Relaxed point defects in RhGe (Pnma)

Each is one defect in a periodic cell, named by the atoms that it adds and removes. Nearby atoms may have rearranged, and its site needn't be the most stable one. Unless it was free, the lattice is the bulk crystal's, which may come from another functional.

One interstitial H atom (Ge8HRh8), relaxed in r2SCAN with the lattice free:
17
Lattice="11.307 0 0.0059 16.9605 3.3832 0.0088 16.964 0 6.401" pbc="T T T"
Ge 18.691 2.545 0.397
Ge 24.361 2.545 0.479
Rh 11.318 0.81 1.308
Rh 16.971 0.897 1.311
Rh 14.139 0.804 1.913
Rh 19.793 0.902 1.916
H 30.765 2.545 2.739
Ge 21.656 2.545 2.772
Ge 27.167 2.545 2.778
Ge 18.016 0.841 3.67
Ge 23.669 0.865 3.673
Rh 25.416 2.545 4.498
Rh 31.089 2.545 4.497
Rh 28.26 2.545 5.119
Rh 33.887 2.545 5.123
Ge 20.869 0.851 5.971
Ge 26.523 0.855 5.974
